Relaxed structures: P-3m1 Pr2O2S(0001) on Fd-3m Si(111)

1 cell of Pr2O2S(0001) on 1 of Si(111), with [1-210] along [10-1]; the film is strained by −3.9% and −3.9% in the plane and +3.7% along its normal. The learned potential PET-MAD placed the film on the substrate, for up to three pairs of terminations. DFT then relaxed up to 6 Å on each side of the interface, with the rest of the substrate held and the rest of the film rigid, and the same atoms of each slab alone.

The interface (1 H, 6 O, 6 Pr, 3 S and 16 Si atoms), relaxed in r2SCAN+rVV10:
32
Lattice="3.8403 0 0 -1.9202 3.3258 0 0 0 60.48" pbc="T T F"
H 0.012 0.006 7.398
Si 0.009 0.004 8.892
Si 1.928 1.111 9.648
Si 1.929 1.112 11.997
Si 0.01 2.22 12.776
Si 0 2.217 15.123
Si 0 0 15.907
Si 0 0 18.259
Si 1.92 1.109 19.043
Si 1.92 1.109 21.394
Si 0 2.217 22.178
Si 0 2.217 24.53
Si 0 0 25.314
Si 3.833 0.002 27.671
Si 1.909 1.114 28.431
Si 1.901 1.119 30.787
Si -0.022 2.229 31.529
O -0.023 2.23 33.215
Pr 1.914 1.112 34.343
S 3.835 0.003 36.146
Pr -0.008 2.221 38.13
O 1.914 1.111 38.812
O -0.006 2.22 40.607
Pr 1.913 1.112 41.284
S 3.833 0.004 43.269
Pr -0.006 2.22 45.254
O 1.914 1.111 45.93
O -0.006 2.22 47.726
Pr 1.913 1.108 48.43
S 3.83 0.001 50.445
Pr -0.009 2.217 52.468
O 1.913 1.107 53.132

The strained slab of P-3m1 Pr2O2S(0001) alone (6 O, 6 Pr and 3 S atoms), relaxed in r2SCAN+rVV10:
15
Lattice="3.8403 0 0 -1.9202 3.3258 0 0 0 33.6" pbc="T T F"
O -0.001 2.22 7.026
Pr 1.919 1.112 7.702
S -0.001 0.003 9.684
Pr -0.001 2.22 11.665
O 1.92 1.111 12.344
O -0.001 2.22 14.139
Pr 1.919 1.112 14.816
S -0.002 0.004 16.801
Pr -0.001 2.22 18.786
O 1.92 1.111 19.462
O -0.001 2.22 21.258
Pr 1.918 1.108 21.962
S 3.835 0.001 23.977
Pr -0.004 2.217 26.001
O 1.918 1.107 26.664
